Relaxed structures from a DFT study of BMe3 adsorbed on hydroxylated α-Al2O3(0001), with 15.3 bridging OH per nm²

They can include metastable forms and reference structures, such as a clean host or a free molecule. Learned potentials proposed many of the starting structures, and made any amorphous part.

The free adsorbate (BC3H9), relaxed in r2SCAN+rVV10:
13
BC3H9
B -0.01 -0.012 -0.003
C 1.028 -0.24 -1.156
H 1.808 0.527 -1.06
H 0.586 -0.059 -2.141
H 1.521 -1.212 -1.162
C -0.089 -1.015 1.199
H 0.81 -0.855 1.81
H -0.949 -0.886 1.857
H -0.03 -2.06 0.882
C -0.952 1.239 -0.045
H -1.134 1.674 0.94
H -1.935 0.876 -0.381
H -0.654 2.025 -0.741

A slab (Al49BC3H30O84), relaxed in r2SCAN+rVV10 with the first 35 atoms held:
167
Lattice="12.5758 0 0 -6.2879 10.891 0 0 0 28" pbc="T T F"
Al 0.001 0 5
Al 8.085 1.556 5
Al 3.594 3.112 5
Al -0.897 4.668 5
Al 7.187 6.224 5
Al 2.696 7.78 5
Al -1.796 9.335 5
O 11.002 0.59 5.137
O 1.299 1.069 5.137
O 3.871 1.453 5.137
O 6.511 2.146 5.137
O 9.383 2.625 5.137
O -0.621 3.009 5.137
O 2.019 3.702 5.137
O 4.892 4.181 5.137
O 7.464 4.565 5.137
O -2.472 5.258 5.137
O 0.401 5.737 5.137
O 2.972 6.121 5.137
O 5.612 6.814 5.137
O -4.091 7.293 5.137
O -1.519 7.677 5.137
O 1.121 8.369 5.137
O 3.994 8.848 5.137
O 6.565 9.233 5.137
O -3.37 9.925 5.137
O -0.498 10.404 5.137
O 2.074 10.789 5.137
Al 5.391 1.038 6.002
Al 0.899 2.594 6.002
Al 8.984 4.149 6.002
Al 4.492 5.705 6.002
Al 0.001 7.261 6.002
Al -4.49 8.817 6.002
Al 3.594 10.373 6.002
Al 2.697 0.519 6.28
Al 10.778 2.075 6.279
Al 6.289 3.631 6.282
Al 1.798 5.188 6.279
Al -2.695 6.742 6.283
Al 5.39 8.297 6.281
Al 0.9 9.854 6.281
O 4.277 0.061 7.287
O 6.786 0.554 7.282
O 9.596 0.932 7.277
O -0.22 1.623 7.272
O 2.299 2.115 7.276
O 5.104 2.484 7.281
O 7.869 3.177 7.278
O 10.382 3.672 7.276
O 0.613 4.045 7.279
O 3.376 4.731 7.277
O 5.892 5.225 7.277
O 8.7 5.603 7.279
O -1.114 6.291 7.28
O 1.399 6.78 7.275
O 4.209 7.154 7.277
O 6.973 7.845 7.279
O -3.093 8.347 7.29
O -0.281 8.716 7.285
O 2.481 9.399 7.278
O 4.991 9.893 7.273
O -4.769 10.27 7.286
Al 12.569 -0.001 8.141
Al 3.593 3.113 8.149
Al 8.087 1.554 8.152
Al -0.901 4.67 8.152
Al 7.189 6.223 8.153
Al 2.698 7.774 8.15
Al -1.788 9.334 8.161
Al 5.392 1.037 8.614
Al 0.886 2.607 8.6
Al 8.981 4.148 8.612
Al 4.493 5.701 8.612
Al 0.002 7.259 8.614
Al -4.49 8.82 8.618
Al 3.587 10.368 8.611
O 1.087 0.974 9.437
O 8.359 0.116 9.461
O 11.179 0.475 9.463
O 3.866 1.645 9.473
O 6.703 2.032 9.458
O 9.199 2.517 9.463
O -0.626 3.233 9.46
O 2.207 3.576 9.467
O 4.705 4.063 9.455
O 7.465 4.79 9.461
O -2.287 5.145 9.465
O 0.219 5.628 9.466
O 2.975 6.335 9.462
O 5.8 6.698 9.465
O 8.302 7.192 9.469
O -1.527 7.901 9.457
O 1.318 8.252 9.453
O 3.813 8.738 9.463
O 6.558 9.456 9.451
O -3.166 9.836 9.511
O -0.699 10.313 9.507
Al 2.63 0.54 10.327
Al 10.778 2.073 10.388
Al 6.297 3.629 10.386
Al 1.807 5.175 10.391
Al -2.691 6.736 10.392
Al 5.394 8.291 10.387
Al 0.916 9.841 10.389
Al 12.539 0.013 10.713
Al 8.064 1.571 10.724
Al 3.587 3.117 10.725
Al -0.915 4.684 10.723
Al 7.167 6.24 10.728
Al 2.681 7.79 10.722
Al -1.794 9.332 10.751
O 5.137 2.65 11.522
O -0.233 8.826 11.508
O -4.752 10.442 11.497
O 6.935 0.435 11.603
O 9.606 1.095 11.564
O -0.422 1.536 11.618
O 2.482 1.951 11.586
H 0.324 2.159 11.645
O 7.667 3.093 11.624
O -2.045 3.554 11.605
O 0.627 4.197 11.566
O 3.174 4.632 11.627
O 6.035 5.111 11.598
O 8.71 5.767 11.566
O -1.318 6.205 11.623
O 1.559 6.654 11.608
H -0.568 6.825 11.642
O 4.222 7.317 11.565
O 6.769 7.767 11.622
O -2.941 8.223 11.611
H 7.524 8.379 11.634
O 2.283 9.313 11.622
O 5.147 9.774 11.611
H 8.422 3.704 11.653
H 3.932 5.24 11.661
H 3.037 9.926 11.653
H 4.97 0.516 11.778
O -2.073 10.799 11.94
H -1.671 3.277 12.445
H 6.379 4.819 12.446
H 1.942 6.381 12.445
H -0.06 8.977 12.438
H 5.532 9.499 12.447
H -4.599 10.624 12.426
H 7.278 0.156 12.456
H 9.772 1.331 12.476
H 2.795 1.691 12.456
H 5.304 2.769 12.456
H 0.794 4.451 12.473
H 8.882 5.994 12.48
H 4.389 7.564 12.474
H -2.601 7.962 12.471
B -2.126 10.749 13.643
H -4.052 9.481 13.846
H 5.688 1.552 13.893
H 4.021 2.169 13.925
H -1.323 8.576 13.937
H 1.913 0.337 14.017
H -0.047 9.806 14.026
C 4.657 1.309 14.179
C -1.113 9.616 14.217
C -3.626 10.436 14.176
H 4.653 1.269 15.273
H -1.199 9.637 15.309
H -3.555 10.366 15.266

A slab (Al49BC3H30O84), relaxed in r2SCAN+rVV10 with the first 35 atoms held:
167
Lattice="12.5758 0 0 -6.2879 10.891 0 0 0 28" pbc="T T F"
Al 0.001 0 5
Al 8.085 1.556 5
Al 3.594 3.112 5
Al -0.897 4.668 5
Al 7.187 6.224 5
Al 2.696 7.78 5
Al -1.796 9.335 5
O 11.002 0.59 5.137
O 1.299 1.069 5.137
O 3.871 1.453 5.137
O 6.511 2.146 5.137
O 9.383 2.625 5.137
O -0.621 3.009 5.137
O 2.019 3.702 5.137
O 4.892 4.181 5.137
O 7.464 4.565 5.137
O -2.472 5.258 5.137
O 0.401 5.737 5.137
O 2.972 6.121 5.137
O 5.612 6.814 5.137
O -4.091 7.293 5.137
O -1.519 7.677 5.137
O 1.121 8.369 5.137
O 3.994 8.848 5.137
O 6.565 9.233 5.137
O -3.37 9.925 5.137
O -0.498 10.404 5.137
O 2.074 10.789 5.137
Al 5.391 1.038 6.002
Al 0.899 2.594 6.002
Al 8.984 4.149 6.002
Al 4.492 5.705 6.002
Al 0.001 7.261 6.002
Al -4.49 8.817 6.002
Al 3.594 10.373 6.002
Al 2.696 0.519 6.281
Al 10.78 2.075 6.281
Al 6.289 3.631 6.281
Al 1.797 5.187 6.281
Al -2.694 6.743 6.281
Al 5.39 8.298 6.282
Al 0.899 9.854 6.281
O 4.276 0.066 7.28
O 6.789 0.559 7.277
O 9.599 0.933 7.28
O -0.216 1.621 7.281
O 2.297 2.115 7.279
O 5.106 2.489 7.279
O 7.868 3.177 7.28
O 10.382 3.671 7.278
O 0.614 4.044 7.28
O 3.377 4.733 7.281
O 5.89 5.227 7.278
O 8.7 5.6 7.279
O -1.115 6.289 7.28
O 1.399 6.783 7.278
O 4.208 7.157 7.279
O 6.97 7.844 7.28
O -3.092 8.338 7.277
O -0.283 8.712 7.279
O 2.479 9.401 7.28
O 4.992 9.896 7.28
O -4.774 10.269 7.279
Al 8.086 1.555 8.15
Al 3.594 3.11 8.152
Al -0.897 4.667 8.151
Al 7.188 6.222 8.151
Al 2.696 7.779 8.151
Al -1.795 9.334 8.151
Al -6.286 10.89 8.152
Al 5.388 1.038 8.611
Al 0.896 2.595 8.612
Al 8.98 4.15 8.611
Al 4.489 5.705 8.612
Al -0.002 7.262 8.611
Al -4.493 8.817 8.611
Al 3.592 10.375 8.613
O 8.359 0.12 9.46
O 11.189 0.48 9.476
O 1.11 0.967 9.47
O 3.869 1.676 9.463
O 6.694 2.034 9.467
O 9.196 2.521 9.464
O -0.624 3.226 9.467
O 2.204 3.589 9.467
O 4.705 4.076 9.467
O 7.461 4.788 9.464
O -2.288 5.144 9.468
O 0.213 5.631 9.462
O 2.971 6.345 9.463
O 5.796 6.701 9.468
O 8.299 7.188 9.467
O -1.52 7.899 9.464
O 1.305 8.257 9.468
O 3.807 8.745 9.467
O 6.562 9.455 9.46
O -3.183 9.812 9.464
O -0.684 10.3 9.466
Al 2.698 0.516 10.383
Al 10.777 2.073 10.39
Al 6.289 3.629 10.387
Al 1.798 5.186 10.386
Al -2.692 6.74 10.388
Al 5.391 8.296 10.384
Al 0.9 9.853 10.387
Al 12.559 0.016 10.724
Al 8.062 1.576 10.719
Al 3.57 3.132 10.724
Al -0.92 4.685 10.721
Al 7.165 6.243 10.723
Al 2.673 7.8 10.723
Al -1.817 9.355 10.722
O -4.759 10.424 11.546
O 6.94 0.444 11.61
H 4.824 0.599 11.649
O 9.606 1.098 11.554
O 2.447 1.997 11.612
O 5.112 2.654 11.568
O 7.662 3.096 11.628
O -2.041 3.549 11.611
H 8.415 3.711 11.649
O 0.625 4.213 11.553
O 3.169 4.652 11.63
O 6.04 5.111 11.611
O 8.706 5.765 11.568
O -1.321 6.206 11.629
O 1.547 6.668 11.609
O 4.216 7.324 11.567
O 6.765 7.766 11.628
O -2.942 8.222 11.61
H 7.52 8.38 11.642
O -0.276 8.879 11.568
O 2.274 9.322 11.628
O 5.146 9.778 11.615
H 3.025 9.939 11.645
O -2.218 10.877 11.629
O -0.409 1.533 11.666
H 0.346 2.15 11.657
H 3.923 5.266 11.652
H -0.566 6.818 11.652
H 7.336 0.162 12.438
H 2.849 1.694 12.43
H -1.655 3.266 12.443
H 6.436 4.824 12.437
H 1.935 6.378 12.438
H -2.547 7.938 12.438
H 5.553 9.475 12.429
H 9.762 1.338 12.467
H 5.282 2.909 12.474
H 0.779 4.454 12.465
H 8.875 6.023 12.474
H 4.382 7.579 12.473
H -0.107 9.136 12.473
H -4.59 10.643 12.462
H 1.173 3.085 13.988
H 10.424 0.234 14.074
H -0.482 3.726 14.207
H -5.865 10.228 14.181
H 1.745 0.532 14.3
H 10.055 1.969 14.32
B -0.312 1.47 14.417
C 0.223 2.946 14.509
C 0.722 0.297 14.609
C 10.733 1.151 14.584
H 0.433 3.13 15.573
H 0.783 0.121 15.693
H 10.562 0.964 15.654

A slab (Al49BC3H30O84), relaxed in r2SCAN+rVV10 with the first 35 atoms held:
167
Lattice="12.5758 0 0 -6.2879 10.891 0 0 0 28" pbc="T T F"
Al 0.001 0 5
Al 8.085 1.556 5
Al 3.594 3.112 5
Al -0.897 4.668 5
Al 7.187 6.224 5
Al 2.696 7.78 5
Al -1.796 9.335 5
O 11.002 0.59 5.137
O 1.299 1.069 5.137
O 3.871 1.453 5.137
O 6.511 2.146 5.137
O 9.383 2.625 5.137
O -0.621 3.009 5.137
O 2.019 3.702 5.137
O 4.892 4.181 5.137
O 7.464 4.565 5.137
O -2.472 5.258 5.137
O 0.401 5.737 5.137
O 2.972 6.121 5.137
O 5.612 6.814 5.137
O -4.091 7.293 5.137
O -1.519 7.677 5.137
O 1.121 8.369 5.137
O 3.994 8.848 5.137
O 6.565 9.233 5.137
O -3.37 9.925 5.137
O -0.498 10.404 5.137
O 2.074 10.789 5.137
Al 5.391 1.038 6.002
Al 0.899 2.594 6.002
Al 8.984 4.149 6.002
Al 4.492 5.705 6.002
Al 0.001 7.261 6.002
Al -4.49 8.817 6.002
Al 3.594 10.373 6.002
Al 2.694 0.521 6.281
Al 10.781 2.075 6.281
Al 6.289 3.631 6.28
Al 1.797 5.187 6.282
Al -2.694 6.742 6.28
Al 5.39 8.299 6.282
Al 0.9 9.854 6.28
O 4.274 0.067 7.279
O 6.79 0.558 7.276
O 9.6 0.931 7.278
O -0.216 1.623 7.28
O 2.297 2.117 7.277
O 5.108 2.489 7.278
O 7.87 3.175 7.281
O 10.382 3.672 7.278
O 0.614 4.048 7.278
O 3.378 4.734 7.28
O 5.891 5.226 7.277
O 8.698 5.601 7.28
O -1.117 6.291 7.284
O 1.397 6.783 7.279
O 4.208 7.156 7.279
O 6.97 7.844 7.28
O -3.093 8.338 7.281
O -0.286 8.711 7.28
O 2.48 9.399 7.28
O 4.996 9.892 7.28
O -4.776 10.267 7.28
Al 8.09 1.55 8.15
Al 7.185 6.222 8.147
Al -1.797 9.338 8.144
Al 0.002 0.003 8.158
Al 3.594 3.111 8.154
Al -0.896 4.667 8.153
Al 2.696 7.777 8.152
Al 5.389 1.041 8.608
Al 0.897 2.598 8.614
Al 8.982 4.144 8.61
Al 4.485 5.703 8.611
Al -0.005 7.264 8.613
Al -4.494 8.82 8.609
Al 3.599 10.37 8.614
O 8.366 0.117 9.462
O 11.196 0.469 9.467
O 1.112 0.964 9.462
O 3.872 1.686 9.455
O 6.7 2.026 9.466
O 9.204 2.516 9.466
O -0.623 3.239 9.463
O 2.204 3.6 9.463
O 4.708 4.076 9.467
O 7.459 4.778 9.461
O -2.293 5.148 9.467
O 0.207 5.638 9.471
O 2.968 6.345 9.464
O 5.793 6.694 9.468
O 8.29 7.187 9.471
O -1.531 7.907 9.471
O 1.303 8.258 9.469
O 3.81 8.739 9.468
O 6.573 9.442 9.476
O -3.192 9.823 9.473
O -0.676 10.298 9.455
Al 2.699 0.555 10.395
Al 10.795 2.066 10.384
Al 6.289 3.608 10.388
Al 1.793 5.188 10.391
Al -2.706 6.744 10.376
Al 5.393 8.291 10.395
Al 0.906 9.851 10.387
Al 0.01 0.002 10.738
Al 8.076 1.568 10.721
Al 3.576 3.145 10.73
Al -0.929 4.7 10.729
Al 7.146 6.2 10.713
Al 2.675 7.798 10.723
Al -1.804 9.377 10.702
O 4.092 0.007 11.597
O 6.946 0.439 11.606
H 4.833 0.634 11.632
O 9.616 1.093 11.567
O -0.411 1.54 11.611
O 2.425 2.034 11.567
H 0.351 2.146 11.624
O 5.115 2.639 11.561
O 7.669 3.086 11.627
O -2.043 3.556 11.615
H 8.428 3.693 11.644
O 0.611 4.229 11.571
O 3.168 4.663 11.63
O 6.03 5.079 11.607
O 8.705 5.779 11.557
O -1.35 6.237 11.623
O 1.542 6.675 11.607
O 4.214 7.321 11.574
O -3.007 8.291 11.609
O -0.289 8.878 11.571
O 2.274 9.319 11.627
O 5.163 9.766 11.604
H 3.024 9.938 11.648
H 3.914 5.287 11.655
H -0.595 6.85 11.653
O 6.743 7.699 11.653
H 7.579 8.176 11.688
O -4.738 10.553 11.653
H -4.312 9.703 11.808
H 7.332 0.156 12.438
H 2.626 1.703 12.444
H -1.638 3.266 12.436
H 6.411 4.804 12.444
H 1.921 6.393 12.443
H 9.783 1.351 12.473
H 5.279 2.868 12.475
H 0.797 4.448 12.483
H 8.902 5.946 12.477
H 4.377 7.59 12.478
H -2.653 8.027 12.464
H -0.131 9.146 12.476
H 5.513 9.538 12.469
H -2.762 10.148 13.753
H 0.803 1.613 13.906
H 6.568 8.794 14.054
H 5.608 10.271 14.415
H 2.427 1.753 14.638
C -3.339 9.834 14.632
B -4.733 10.552 14.593
C 1.47 1.226 14.683
H -3.38 8.741 14.666
C 6.516 9.71 14.653
H -2.761 10.18 15.498
H 0.999 1.498 15.637
H 6.408 9.364 15.691

A slab (Al49BC3H30O84), relaxed in r2SCAN+rVV10 with the first 35 atoms held:
167
Lattice="12.5758 0 0 -6.2879 10.891 0 0 0 28" pbc="T T F"
Al 0.001 0 5
Al 8.085 1.556 5
Al 3.594 3.112 5
Al -0.897 4.668 5
Al 7.187 6.224 5
Al 2.696 7.78 5
Al -1.796 9.335 5
O 11.002 0.59 5.137
O 1.299 1.069 5.137
O 3.871 1.453 5.137
O 6.511 2.146 5.137
O 9.383 2.625 5.137
O -0.621 3.009 5.137
O 2.019 3.702 5.137
O 4.892 4.181 5.137
O 7.464 4.565 5.137
O -2.472 5.258 5.137
O 0.401 5.737 5.137
O 2.972 6.121 5.137
O 5.612 6.814 5.137
O -4.091 7.293 5.137
O -1.519 7.677 5.137
O 1.121 8.369 5.137
O 3.994 8.848 5.137
O 6.565 9.233 5.137
O -3.37 9.925 5.137
O -0.498 10.404 5.137
O 2.074 10.789 5.137
Al 5.391 1.038 6.002
Al 0.899 2.594 6.002
Al 8.984 4.149 6.002
Al 4.492 5.705 6.002
Al 0.001 7.261 6.002
Al -4.49 8.817 6.002
Al 3.594 10.373 6.002
Al 2.694 0.521 6.281
Al 10.781 2.075 6.281
Al 6.289 3.63 6.28
Al 1.797 5.187 6.282
Al -2.694 6.742 6.28
Al 5.39 8.299 6.281
Al 0.9 9.854 6.28
O 4.274 0.067 7.279
O 6.79 0.558 7.276
O 9.6 0.931 7.279
O -0.216 1.623 7.28
O 2.297 2.116 7.277
O 5.108 2.489 7.278
O 7.87 3.175 7.281
O 10.382 3.672 7.278
O 0.614 4.048 7.278
O 3.378 4.734 7.28
O 5.891 5.225 7.276
O 8.698 5.601 7.28
O -1.117 6.291 7.283
O 1.398 6.783 7.279
O 4.208 7.156 7.279
O 6.97 7.844 7.28
O -3.093 8.338 7.281
O -0.286 8.711 7.28
O 2.48 9.399 7.281
O 4.996 9.892 7.28
O -4.776 10.267 7.28
Al 7.185 6.221 8.146
Al -1.797 9.338 8.146
Al 0.002 0.003 8.157
Al 8.089 1.55 8.15
Al 3.594 3.111 8.154
Al -0.896 4.667 8.153
Al 2.696 7.777 8.151
Al 5.388 1.041 8.609
Al 0.897 2.597 8.614
Al 8.982 4.144 8.61
Al 4.485 5.702 8.611
Al -0.005 7.264 8.612
Al -4.493 8.82 8.609
Al 3.599 10.37 8.614
O 8.366 0.117 9.463
O 11.196 0.468 9.468
O 1.113 0.962 9.461
O 3.872 1.685 9.456
O 6.7 2.026 9.466
O 9.204 2.515 9.466
O -0.622 3.239 9.463
O 2.203 3.6 9.462
O 4.708 4.075 9.468
O 7.458 4.777 9.462
O -2.294 5.148 9.467
O 0.207 5.639 9.47
O 2.968 6.345 9.464
O 5.793 6.693 9.467
O 8.289 7.186 9.469
O -1.531 7.907 9.47
O 1.303 8.258 9.468
O 3.81 8.741 9.469
O 6.572 9.441 9.476
O -3.192 9.823 9.474
O -0.677 10.298 9.456
Al 2.699 0.554 10.399
Al 10.796 2.067 10.384
Al 6.288 3.608 10.389
Al 1.793 5.189 10.39
Al -2.706 6.744 10.374
Al 5.393 8.29 10.393
Al 0.906 9.851 10.386
Al 0.011 0.001 10.735
Al 8.076 1.568 10.722
Al 3.575 3.145 10.731
Al -0.93 4.7 10.727
Al 7.146 6.199 10.712
Al 2.675 7.798 10.723
Al -1.804 9.377 10.705
O 4.089 0.002 11.604
O 6.946 0.438 11.607
H 4.831 0.628 11.638
O 9.618 1.092 11.567
O -0.409 1.542 11.607
O 2.422 2.035 11.566
H 0.355 2.143 11.634
O 5.113 2.64 11.563
O 7.669 3.086 11.627
O -2.044 3.556 11.613
H 8.427 3.694 11.645
O 0.61 4.232 11.573
O 3.168 4.664 11.63
O 6.03 5.08 11.609
O 8.704 5.779 11.558
O -1.35 6.237 11.622
O 1.544 6.675 11.608
O 4.215 7.321 11.572
O 6.745 7.704 11.648
O -3.009 8.288 11.602
O -0.288 8.876 11.57
O 2.274 9.319 11.628
O 5.168 9.765 11.612
H 3.023 9.939 11.649
H 3.915 5.285 11.654
H -0.597 6.852 11.652
H 7.581 8.184 11.659
O -4.739 10.555 11.656
H -4.306 9.713 11.833
H 7.334 0.157 12.439
H 2.628 1.708 12.444
H -1.643 3.269 12.437
H 6.411 4.804 12.445
H 1.929 6.392 12.441
H 9.785 1.34 12.476
H 5.273 2.866 12.478
H 0.788 4.47 12.481
H 8.895 5.953 12.478
H 4.377 7.589 12.477
H -2.669 8.014 12.458
H -0.128 9.148 12.473
H 5.531 9.532 12.47
H -0.325 0.572 13.775
H 3.395 0.681 14.026
H -4.848 8.414 13.972
H -3.208 8.967 14.426
H 2.123 1.849 14.521
C -4.276 9.082 14.624
B -4.791 10.567 14.584
C 2.536 0.85 14.685
H 5.596 10 14.725
C 6.249 10.876 14.657
H -0.254 0.63 15.517
H -4.457 8.712 15.643
H 2.946 0.843 15.705

The free adsorbate (BC3H9), relaxed in r2SCAN+rVV10:
13
BC3H9
B 0 0 -0.001
C 1.021 -1.189 0.016
H 1.703 -1.088 0.868
H 1.673 -1.121 -0.863
H 0.583 -2.187 0.04
C -1.54 -0.29 -0.026
H -1.813 -0.901 0.843
H -2.187 0.588 -0.044
H -1.787 -0.919 -0.889
C 0.519 1.479 0.008
H 0.121 1.998 0.889
H 0.104 2.03 -0.843
H 1.603 1.6 0.003
